Relaxed structures from a DFT study of the etch step (*O)2SiF2 + HF(g) + H2O(g) → (*O)SiF3 + *OH + H2O(g) (HF breaking the Si-O back bond, with H2O as the proton's relay; once the site has reacted with 1 HF) on α-cristobalite SiO2(101) with 4.9 F per nm²

They can include metastable forms and reference structures, such as a clean host or a free molecule. Learned potentials proposed many of the starting structures, and made any amorphous part.

A slab (F10H12O57Si32), relaxed in r2SCAN+rVV10 with the first 40 atoms held:
111
Lattice="12.8567 0 0 -2.0524 12.6918 0 0 0 22.5" pbc="T T F"
H 7.08 2.814 6
H 3.353 5.987 6
H -0.375 9.16 6
H 8.755 12.333 6
H 1.73 0.184 6.474
H 10.859 3.357 6.474
H 7.132 6.53 6.474
H 3.405 9.703 6.474
O 5.86 1.102 7.332
O 2.133 4.275 7.332
O 11.262 7.448 7.332
O 7.535 10.621 7.332
Si 6.589 2.542 7.355
Si 2.862 5.715 7.355
Si -0.866 8.888 7.355
Si 8.264 12.061 7.355
Si 2.254 0.295 7.843
O 9.267 0.518 7.774
Si 11.383 3.467 7.843
O 5.539 3.691 7.774
Si 7.656 6.64 7.843
O 1.812 6.864 7.774
Si 3.929 9.813 7.843
O 10.941 10.037 7.774
O 0 2.816 7.898
O 9.129 5.989 7.898
O 5.402 9.162 7.898
O 1.675 12.335 7.898
Si 5.232 0.017 8.345
O 2.383 1.84 8.29
Si 1.505 3.19 8.345
O 11.512 5.013 8.29
Si 10.634 6.363 8.345
O 7.785 8.186 8.29
Si 6.907 9.536 8.345
O 4.058 11.358 8.29
O 7.806 2.577 8.414
O 4.078 5.75 8.414
O 0.351 8.923 8.414
O 9.481 12.096 8.414
Si 9.107 1.718 8.847
Si 5.378 4.892 8.847
Si 1.65 8.067 8.841
Si 10.779 11.239 8.846
O 10.405 2.681 8.861
O 6.683 5.843 8.865
O 2.955 9.017 8.867
O -0.772 12.191 8.865
O 5.261 0.632 9.84
O 1.53 3.818 9.834
O 10.655 6.974 9.843
O 6.905 10.167 9.834
O 8.928 1.126 10.327
O 5.176 4.306 10.337
O 1.434 7.48 10.328
O 10.584 10.651 10.335
O 0.15 2.094 11.242
O 5.827 8.219 11.222
Si 4.656 0.378 11.31
Si 0.92 3.513 11.294
O 9.292 5.309 11.344
Si 10.08 6.723 11.328
Si 6.345 9.764 11.292
O 1.947 11.597 11.354
O 3.503 1.479 11.613
O -0.121 4.681 11.697
O 9.067 7.905 11.729
O 5.097 10.72 11.674
Si 9.48 1.273 11.841
O 3.535 6.976 11.847
Si 2.054 7.613 11.813
Si -1.692 10.821 11.835
O 7.219 3.734 11.935
Si 5.734 4.368 11.853
O -0.22 10.161 11.929
O 10.939 0.596 11.961
O 9.649 2.845 12.212
O -1.548 12.375 12.247
Si 12.452 1.008 12.306
Si 8.728 4.151 12.309
Si 5.059 7.275 12.274
O 2.165 9.152 12.282
Si 1.297 10.506 12.341
O 5.78 0.592 12.433
O 2.1 3.529 12.398
O 5.848 5.884 12.391
O 11.297 6.735 12.395
O 7.532 9.909 12.381
H 4.782 10.621 12.581
Si 3.397 2.635 12.739
O 8.407 0.519 12.753
O 4.725 3.538 12.787
Si -0.243 5.886 12.757
O 1.076 6.799 12.807
Si 8.864 9.107 12.792
O 10.156 10.063 12.834
Si 6.992 0.495 13.473
F -0.256 1.668 13.727
F 5.069 8.007 13.672
F 8.789 4.703 13.793
F 1.35 11.073 13.807
F 3.212 1.99 14.155
F -0.437 5.284 14.204
F 8.678 8.498 14.226
F 4.791 11.825 14.255
F 6.856 1.676 14.492
F 10.013 1.232 14.781
H 10.31 2.058 15.18
H 11.539 3.768 15.398
H 10.047 4.093 15.427
O 10.695 3.451 15.737

A slab (F10H12O57Si32), relaxed in r2SCAN+rVV10 with the first 40 atoms held:
111
Lattice="12.8567 0 0 -2.0524 12.6918 0 0 0 22.5" pbc="T T F"
H 7.08 2.814 6
H 3.353 5.987 6
H -0.375 9.16 6
H 8.755 12.333 6
H 1.73 0.184 6.474
H 10.859 3.357 6.474
H 7.132 6.53 6.474
H 3.405 9.703 6.474
O 5.86 1.102 7.332
O 2.133 4.275 7.332
O 11.262 7.448 7.332
O 7.535 10.621 7.332
Si 6.589 2.542 7.355
Si 2.862 5.715 7.355
Si -0.866 8.888 7.355
Si 8.264 12.061 7.355
Si 2.254 0.295 7.843
O 9.267 0.518 7.774
Si 11.383 3.467 7.843
O 5.539 3.691 7.774
Si 7.656 6.64 7.843
O 1.812 6.864 7.774
Si 3.929 9.813 7.843
O 10.941 10.037 7.774
O 0 2.816 7.898
O 9.129 5.989 7.898
O 5.402 9.162 7.898
O 1.675 12.335 7.898
Si 5.232 0.017 8.345
O 2.383 1.84 8.29
Si 1.505 3.19 8.345
O 11.512 5.013 8.29
Si 10.634 6.363 8.345
O 7.785 8.186 8.29
Si 6.907 9.536 8.345
O 4.058 11.358 8.29
O 7.806 2.577 8.414
O 4.078 5.75 8.414
O 0.351 8.923 8.414
O 9.481 12.096 8.414
Si 5.377 4.891 8.848
Si 1.65 8.067 8.843
Si 10.778 11.24 8.841
Si 9.103 1.716 8.85
O 10.406 2.674 8.864
O 6.682 5.843 8.865
O 2.954 9.02 8.866
O -0.77 12.189 8.865
O 5.268 0.636 9.837
O 1.54 3.822 9.831
O 10.661 6.989 9.835
O 6.919 10.168 9.832
O 8.906 1.125 10.338
O 5.179 4.3 10.339
O 1.444 7.491 10.335
O 10.569 10.652 10.325
O 0.222 2.048 11.22
Si 4.735 0.376 11.329
Si 0.946 3.489 11.293
O 9.331 5.287 11.303
Si 10.107 6.707 11.325
O 5.875 8.237 11.268
Si 6.415 9.774 11.312
O 2.089 11.572 11.428
O 3.552 1.43 11.671
O -0.108 4.63 11.72
O 5.188 10.752 11.717
Si 9.518 1.291 11.825
Si 5.763 4.36 11.847
O 3.57 6.981 11.821
Si 2.074 7.586 11.82
O 9.072 7.855 11.764
O -0.152 10.18 11.805
Si -1.651 10.792 11.801
O 10.975 0.613 11.908
O 7.249 3.728 11.905
O 9.686 2.855 12.205
O -1.519 12.34 12.246
Si 12.489 0.98 12.288
Si 8.756 4.161 12.297
Si 5.086 7.271 12.284
O 2.177 9.118 12.336
Si 1.333 10.481 12.329
O 5.909 0.646 12.389
O 2.143 3.513 12.382
O 5.868 5.875 12.387
O 11.34 6.715 12.372
O 7.635 9.93 12.361
H 4.864 10.628 12.617
Si 3.433 2.628 12.748
O 4.767 3.519 12.794
Si -0.224 5.846 12.776
O 1.115 6.742 12.798
Si 8.931 9.085 12.807
O 10.288 9.948 12.807
O 8.53 0.573 12.87
Si 7.062 0.517 13.486
F -0.22 1.69 13.689
F 5.065 7.976 13.695
F 8.789 4.727 13.763
F 1.252 11.044 13.81
F 3.218 2.001 14.178
F -0.421 5.272 14.221
F 4.819 11.84 14.248
F 8.712 8.521 14.251
F 6.881 1.669 14.532
F 9.494 12.033 14.581
H -0.256 11.931 15.044
H 10.37 12.11 14.961
H 1.257 0.634 15.366
O -0.989 12.388 15.472

A slab (F10H12O57Si32), relaxed in r2SCAN+rVV10 with the first 40 atoms held:
111
Lattice="12.8567 0 0 -2.0524 12.6918 0 0 0 22.5" pbc="T T F"
H 7.08 2.814 6
H 3.353 5.987 6
H -0.375 9.16 6
H 8.755 12.333 6
H 1.73 0.184 6.474
H 10.859 3.357 6.474
H 7.132 6.53 6.474
H 3.405 9.703 6.474
O 5.86 1.102 7.332
O 2.133 4.275 7.332
O 11.262 7.448 7.332
O 7.535 10.621 7.332
Si 6.589 2.542 7.355
Si 2.862 5.715 7.355
Si -0.866 8.888 7.355
Si 8.264 12.061 7.355
Si 2.254 0.295 7.843
O 9.267 0.518 7.774
Si 11.383 3.467 7.843
O 5.539 3.691 7.774
Si 7.656 6.64 7.843
O 1.812 6.864 7.774
Si 3.929 9.813 7.843
O 10.941 10.037 7.774
O 0 2.816 7.898
O 9.129 5.989 7.898
O 5.402 9.162 7.898
O 1.675 12.335 7.898
Si 5.232 0.017 8.345
O 2.383 1.84 8.29
Si 1.505 3.19 8.345
O 11.512 5.013 8.29
Si 10.634 6.363 8.345
O 7.785 8.186 8.29
Si 6.907 9.536 8.345
O 4.058 11.358 8.29
O 7.806 2.577 8.414
O 4.078 5.75 8.414
O 0.351 8.923 8.414
O 9.481 12.096 8.414
Si 9.102 1.717 8.849
Si 5.378 4.892 8.848
Si 1.65 8.067 8.845
Si 10.779 11.239 8.84
O 10.407 2.672 8.864
O 6.682 5.845 8.864
O 2.954 9.019 8.865
O -0.774 12.194 8.867
O 5.26 0.654 9.826
O 1.522 3.806 9.839
O 10.666 6.993 9.832
O 6.929 10.174 9.829
O 8.908 1.124 10.338
O 5.184 4.307 10.338
O 1.448 7.489 10.336
O 10.581 10.644 10.326
Si 4.711 0.439 11.322
O 0.11 2.156 11.313
Si 0.92 3.56 11.313
O 9.29 5.364 11.338
Si 10.094 6.766 11.322
O 5.829 8.295 11.283
Si 6.382 9.824 11.305
O 2.028 11.65 11.431
O 3.541 1.522 11.628
O -0.095 4.751 11.692
O 9.084 7.959 11.704
O 5.18 10.84 11.663
Si 9.463 1.339 11.836
Si 2.07 7.638 11.822
Si -1.659 10.83 11.807
O 7.239 3.76 11.927
Si 5.755 4.398 11.85
O 3.552 7.002 11.858
O -0.172 10.214 11.874
O 10.905 0.606 12.009
O 9.686 2.907 12.158
O -1.56 12.395 12.203
Si 12.437 1.019 12.314
Si 8.743 4.204 12.31
Si 5.072 7.306 12.301
O 2.196 9.183 12.273
O 5.89 0.715 12.366
O 2.109 3.557 12.404
O 5.881 5.923 12.356
O 11.311 6.792 12.384
O 7.593 9.984 12.376
Si 1.333 10.536 12.354
H 4.841 10.78 12.565
Si 3.419 2.682 12.748
O 4.736 3.598 12.8
Si -0.238 5.937 12.779
O 1.084 6.852 12.825
Si 8.903 9.139 12.793
O 10.217 10.074 12.836
O 8.463 0.671 12.898
Si 6.99 0.607 13.533
F 5.073 7.985 13.723
F 12.529 1.545 13.797
F 8.801 4.725 13.789
F 1.307 11.054 13.838
H 8.445 12.013 13.809
F 3.231 2.029 14.161
F -0.443 5.326 14.206
F 8.704 8.514 14.213
F 4.702 11.888 14.199
F 6.703 1.788 14.511
O 8.523 11.768 14.74
H 9.392 12.075 15.019
H 7.336 12.57 15.428
F 8.643 0.414 15.696

A slab (F10H10O56Si32), relaxed in r2SCAN+rVV10 with the first 40 atoms held:
108
Lattice="12.8567 0 0 -2.0524 12.6918 0 0 0 22.5" pbc="T T F"
H 7.08 2.814 6
H 3.353 5.987 6
H -0.375 9.16 6
H 8.755 12.333 6
H 1.73 0.184 6.474
H 10.859 3.357 6.474
H 7.132 6.53 6.474
H 3.405 9.703 6.474
O 5.86 1.102 7.332
O 2.133 4.275 7.332
O 11.262 7.448 7.332
O 7.535 10.621 7.332
Si 6.589 2.542 7.355
Si 2.862 5.715 7.355
Si -0.866 8.888 7.355
Si 8.264 12.061 7.355
Si 2.254 0.295 7.843
O 9.267 0.518 7.774
Si 11.383 3.467 7.843
O 5.539 3.691 7.774
Si 7.656 6.64 7.843
O 1.812 6.864 7.774
Si 3.929 9.813 7.843
O 10.941 10.037 7.774
O 0 2.816 7.898
O 9.129 5.989 7.898
O 5.402 9.162 7.898
O 1.675 12.335 7.898
Si 5.232 0.017 8.345
O 2.383 1.84 8.29
Si 1.505 3.19 8.345
O 11.512 5.013 8.29
Si 10.634 6.363 8.345
O 7.785 8.186 8.29
Si 6.907 9.536 8.345
O 4.058 11.358 8.29
O 7.806 2.577 8.414
O 4.078 5.75 8.414
O 0.351 8.923 8.414
O 9.481 12.096 8.414
Si 9.099 1.716 8.846
Si 5.377 4.89 8.848
Si 1.65 8.065 8.844
Si 10.78 11.238 8.845
O 10.406 2.67 8.868
O 6.682 5.844 8.865
O 2.954 9.018 8.865
O -0.776 12.195 8.865
O 5.252 0.654 9.827
O 1.551 3.844 9.822
O 10.665 7.001 9.83
O 6.931 10.182 9.826
O 8.888 1.12 10.339
O 5.186 4.298 10.337
O 1.457 7.474 10.332
O 10.59 10.641 10.331
O 5.828 8.281 11.249
Si 4.709 0.37 11.323
O 0.357 2.108 11.335
Si 1.046 3.566 11.327
O 9.41 5.296 11.345
Si 10.145 6.734 11.334
Si 6.388 9.803 11.293
O 1.939 11.607 11.307
O 11.083 0.63 11.739
O 3.594 1.471 11.737
O 5.195 10.834 11.665
Si 9.61 1.279 11.77
O 7.312 3.758 11.833
Si 5.821 4.376 11.824
O -0.027 4.691 11.753
O 3.582 6.97 11.831
Si 2.103 7.619 11.808
O 9.099 7.884 11.764
Si -1.638 10.784 11.815
O -0.176 10.102 11.876
H 6.77 0.203 12.146
O 9.728 2.83 12.197
O 2.239 9.168 12.242
O -1.459 12.335 12.23
Si 12.564 0.98 12.271
Si 8.805 4.147 12.291
O 5.929 5.906 12.33
Si 5.099 7.276 12.273
Si 1.331 10.497 12.296
O 5.894 0.515 12.405
O 2.279 3.637 12.363
O 11.385 6.778 12.365
O 7.595 9.939 12.366
H 4.831 10.748 12.554
Si 3.517 2.691 12.789
O 4.876 3.547 12.823
Si -0.18 5.916 12.796
O 1.141 6.831 12.831
Si 8.909 9.108 12.802
O 10.215 10.045 12.833
O 8.728 0.472 12.867
F 12.486 1.518 13.747
F 5.106 7.961 13.693
F 8.81 4.662 13.775
F 1.349 11.058 13.765
F 3.254 2.139 14.231
F -0.408 5.35 14.239
F 8.684 8.545 14.247
Si 6.771 12.51 14.328
F 5.698 11.37 14.435
F 8.192 11.902 14.579
F 8.53 0.881 15.429

A slab (F10H10O56Si32), relaxed in r2SCAN+rVV10 with the first 40 atoms held:
108
Lattice="12.8567 0 0 -2.0524 12.6918 0 0 0 22.5" pbc="T T F"
H 7.08 2.814 6
H 3.353 5.987 6
H -0.375 9.16 6
H 8.755 12.333 6
H 1.73 0.184 6.474
H 10.859 3.357 6.474
H 7.132 6.53 6.474
H 3.405 9.703 6.474
O 5.86 1.102 7.332
O 2.133 4.275 7.332
O 11.262 7.448 7.332
O 7.535 10.621 7.332
Si 6.589 2.542 7.355
Si 2.862 5.715 7.355
Si -0.866 8.888 7.355
Si 8.264 12.061 7.355
Si 2.254 0.295 7.843
O 9.267 0.518 7.774
Si 11.383 3.467 7.843
O 5.539 3.691 7.774
Si 7.656 6.64 7.843
O 1.812 6.864 7.774
Si 3.929 9.813 7.843
O 10.941 10.037 7.774
O 0 2.816 7.898
O 9.129 5.989 7.898
O 5.402 9.162 7.898
O 1.675 12.335 7.898
Si 5.232 0.017 8.345
O 2.383 1.84 8.29
Si 1.505 3.19 8.345
O 11.512 5.013 8.29
Si 10.634 6.363 8.345
O 7.785 8.186 8.29
Si 6.907 9.536 8.345
O 4.058 11.358 8.29
O 7.806 2.577 8.414
O 4.078 5.75 8.414
O 0.351 8.923 8.414
O 9.481 12.096 8.414
Si 9.098 1.715 8.847
Si 5.376 4.892 8.846
Si 1.649 8.065 8.845
Si 10.779 11.238 8.846
O 10.406 2.666 8.87
O 6.68 5.847 8.863
O 2.953 9.02 8.862
O -0.777 12.195 8.862
O 5.277 0.62 9.845
O 1.539 3.861 9.813
O 10.655 7.026 9.82
O 6.99 10.148 9.829
O 8.866 1.101 10.338
O 5.183 4.304 10.333
O 1.455 7.475 10.332
O 10.581 10.657 10.336
H 5.467 11.951 10.899
Si 4.633 0.437 11.327
Si 0.999 3.655 11.318
O 9.27 5.435 11.331
Si 10.071 6.836 11.312
Si 6.332 9.972 11.292
O 1.764 11.725 11.304
O 0.287 2.21 11.36
O 5.554 8.565 11.391
O 5.275 11.194 11.469
O 3.627 1.673 11.62
O -0.057 4.818 11.69
O 9.063 8.042 11.685
O 11.043 0.701 11.758
Si 9.579 1.37 11.772
Si 5.786 4.5 11.823
Si 2.038 7.691 11.827
Si -1.69 10.853 11.832
O 7.256 3.843 11.916
O 3.496 7.012 11.951
O -0.249 10.14 11.957
O 9.711 2.951 12.057
O 5.921 6.071 12.185
O 2.193 9.26 12.172
O -1.486 12.417 12.189
Si 12.526 1.052 12.28
Si 8.769 4.24 12.278
Si 5.01 7.387 12.345
Si 1.266 10.57 12.307
O 2.215 3.734 12.372
O 11.279 6.837 12.38
O 7.507 10.043 12.397
O 5.738 0.503 12.494
H 4.285 12.44 12.576
Si 3.491 2.821 12.75
O 4.802 3.749 12.848
Si -0.26 6 12.776
O 1.022 6.969 12.846
Si 8.839 9.211 12.783
O 8.704 0.664 12.926
O 10.12 10.178 12.851
F 12.462 1.554 13.769
F 8.881 4.694 13.777
F 5.085 7.883 13.833
F 1.348 11.1 13.783
F 3.245 2.169 14.153
F -0.469 5.372 14.196
F 8.629 8.568 14.196
F 5.563 11.591 14.446
Si 6.7 12.664 14.369
F 8.085 11.973 14.609
F 8.524 1.033 15.489

A slab (F10H10O56Si32), relaxed in r2SCAN+rVV10 with the first 40 atoms held:
108
Lattice="12.8567 0 0 -2.0524 12.6918 0 0 0 22.5" pbc="T T F"
H 7.08 2.814 6
H 3.353 5.987 6
H -0.375 9.16 6
H 8.755 12.333 6
H 1.73 0.184 6.474
H 10.859 3.357 6.474
H 7.132 6.53 6.474
H 3.405 9.703 6.474
O 5.86 1.102 7.332
O 2.133 4.275 7.332
O 11.262 7.448 7.332
O 7.535 10.621 7.332
Si 6.589 2.542 7.355
Si 2.862 5.715 7.355
Si -0.866 8.888 7.355
Si 8.264 12.061 7.355
Si 2.254 0.294 7.843
O 9.266 0.518 7.774
Si 11.383 3.467 7.843
O 5.539 3.691 7.774
Si 7.656 6.64 7.843
O 1.812 6.864 7.774
Si 3.929 9.813 7.843
O 10.942 10.037 7.774
O 0 2.816 7.898
O 9.129 5.989 7.898
O 5.402 9.162 7.898
O 1.675 12.335 7.898
Si 5.232 0.017 8.345
O 2.383 1.84 8.29
Si 1.505 3.19 8.345
O 11.512 5.013 8.29
Si 10.634 6.363 8.345
O 7.785 8.186 8.29
Si 6.907 9.536 8.345
O 4.058 11.358 8.29
O 7.806 2.577 8.414
O 4.078 5.75 8.414
O 0.351 8.923 8.414
O 9.48 12.096 8.414
Si 9.099 1.715 8.845
Si 5.376 4.892 8.846
Si 1.65 8.064 8.844
Si 10.779 11.237 8.847
O 10.406 2.669 8.87
O 6.683 5.843 8.865
O 2.952 9.019 8.864
O -0.777 12.197 8.864
O 5.261 0.646 9.835
O 1.543 3.85 9.82
O 10.656 6.999 9.831
O 6.949 10.17 9.826
O 8.88 1.115 10.332
O 5.18 4.295 10.332
O 1.451 7.464 10.328
O 10.6 10.644 10.336
Si 4.62 0.384 11.29
Si 1.017 3.61 11.323
Si 10.112 6.769 11.332
O 5.743 8.348 11.268
Si 6.333 9.858 11.291
O 1.805 11.649 11.263
O 0.327 2.153 11.358
O 9.371 5.332 11.366
O 3.551 1.554 11.636
O 11.068 0.652 11.732
O -0.052 4.747 11.725
O 9.079 7.941 11.73
O 5.097 10.811 11.659
Si 9.59 1.291 11.766
Si 5.806 4.41 11.819
Si 2.077 7.638 11.81
Si -1.673 10.809 11.835
H 5.158 11.764 11.795
O 7.29 3.777 11.859
O 3.547 6.979 11.875
O -0.226 10.106 11.968
O 9.704 2.846 12.185
O 2.207 9.197 12.201
O -1.471 12.368 12.218
Si 12.542 1.006 12.273
Si 8.786 4.166 12.303
O 5.914 5.946 12.293
Si 5.066 7.312 12.293
Si 1.299 10.516 12.288
O 5.839 0.445 12.36
O 2.243 3.69 12.371
O 11.343 6.813 12.376
O 7.54 9.977 12.366
Si 3.487 2.734 12.739
O 4.85 3.579 12.814
Si -0.217 5.953 12.789
O 1.096 6.879 12.839
Si 8.854 9.148 12.785
O 10.144 10.11 12.843
O 8.724 0.464 12.855
H 5.71 0.109 13.254
F 5.101 7.927 13.74
F 1.423 11.117 13.742
F 12.452 1.517 13.759
F 8.806 4.658 13.795
F 3.253 2.094 14.154
F -0.437 5.357 14.221
F 8.643 8.545 14.217
Si 8.614 0.129 14.414
F 5.142 12.204 14.682
F 7.653 11.797 14.859
F 8.756 1.43 15.267

A slab (F10H10O56Si32), relaxed in r2SCAN+rVV10 with the first 40 atoms held:
108
Lattice="12.8567 0 0 -2.0524 12.6918 0 0 0 22.5" pbc="T T F"
H 7.08 2.814 6
H 3.353 5.987 6
H -0.375 9.16 6
H 8.755 12.333 6
H 1.73 0.184 6.474
H 10.859 3.357 6.474
H 7.132 6.53 6.474
H 3.405 9.703 6.474
O 5.86 1.102 7.332
O 2.133 4.275 7.332
O 11.262 7.448 7.332
O 7.535 10.621 7.332
Si 6.589 2.542 7.355
Si 2.862 5.715 7.355
Si -0.866 8.888 7.355
Si 8.264 12.061 7.355
Si 2.254 0.295 7.843
O 9.267 0.518 7.774
Si 11.383 3.467 7.843
O 5.539 3.691 7.774
Si 7.656 6.64 7.843
O 1.812 6.864 7.774
Si 3.929 9.813 7.843
O 10.941 10.037 7.774
O 0 2.816 7.898
O 9.129 5.989 7.898
O 5.402 9.162 7.898
O 1.675 12.335 7.898
Si 5.232 0.017 8.345
O 2.383 1.84 8.29
Si 1.505 3.19 8.345
O 11.512 5.013 8.29
Si 10.634 6.363 8.345
O 7.785 8.186 8.29
Si 6.907 9.536 8.345
O 4.058 11.358 8.29
O 7.806 2.577 8.414
O 4.078 5.75 8.414
O 0.351 8.923 8.414
O 9.481 12.096 8.414
Si 9.101 1.716 8.847
Si 1.651 8.065 8.843
Si 10.779 11.239 8.844
O 10.406 2.674 8.865
Si 5.376 4.89 8.85
O 6.682 5.842 8.866
O 2.953 9.02 8.865
O -0.775 12.196 8.866
O 5.262 0.636 9.848
O 1.525 3.882 9.799
O 10.65 6.978 9.841
O 6.937 10.164 9.831
O 8.892 1.116 10.326
O 5.179 4.303 10.344
O 1.458 7.468 10.329
O 10.602 10.636 10.33
O 5.891 8.228 11.244
Si 4.671 0.395 11.327
Si 1.057 3.625 11.313
Si 6.388 9.772 11.293
O 0.465 2.132 11.388
O 9.46 5.249 11.408
Si 10.147 6.71 11.351
O 1.922 11.632 11.35
O 11.16 0.668 11.589
O 3.56 1.524 11.676
O 5.171 10.754 11.668
Si 9.641 1.206 11.755
O 7.32 3.757 11.806
Si 5.83 4.363 11.826
O -0.047 4.71 11.758
O 3.596 6.983 11.815
Si 2.114 7.619 11.799
O 9.089 7.86 11.77
Si -1.634 10.785 11.815
O -0.175 10.095 11.898
Si 12.593 0.989 12.242
O 9.682 2.745 12.25
O 2.244 9.17 12.227
O -1.438 12.334 12.227
O 2.34 3.787 12.279
Si 8.809 4.09 12.323
Si 5.112 7.265 12.275
Si 1.331 10.488 12.314
O 5.839 0.522 12.444
O 5.907 5.877 12.372
O 11.395 6.812 12.372
O 7.599 9.948 12.372
H 5.003 10.926 12.601
Si 3.483 2.75 12.731
O 4.911 3.485 12.822
Si -0.179 5.939 12.802
O 1.156 6.835 12.83
Si 8.911 9.094 12.795
O 10.205 10.049 12.826
O 8.893 0.288 12.851
H 7.155 12.074 12.947
F 12.429 1.484 13.725
F 5.115 7.967 13.686
F 8.775 4.608 13.806
F 1.375 11.031 13.79
Si 6.288 0.517 13.98
F 3.096 2.21 14.148
F -0.404 5.375 14.246
F 8.69 8.546 14.247
F 7.188 1.743 14.331
F 4.925 11.824 14.302
F 5.051 0.58 14.931
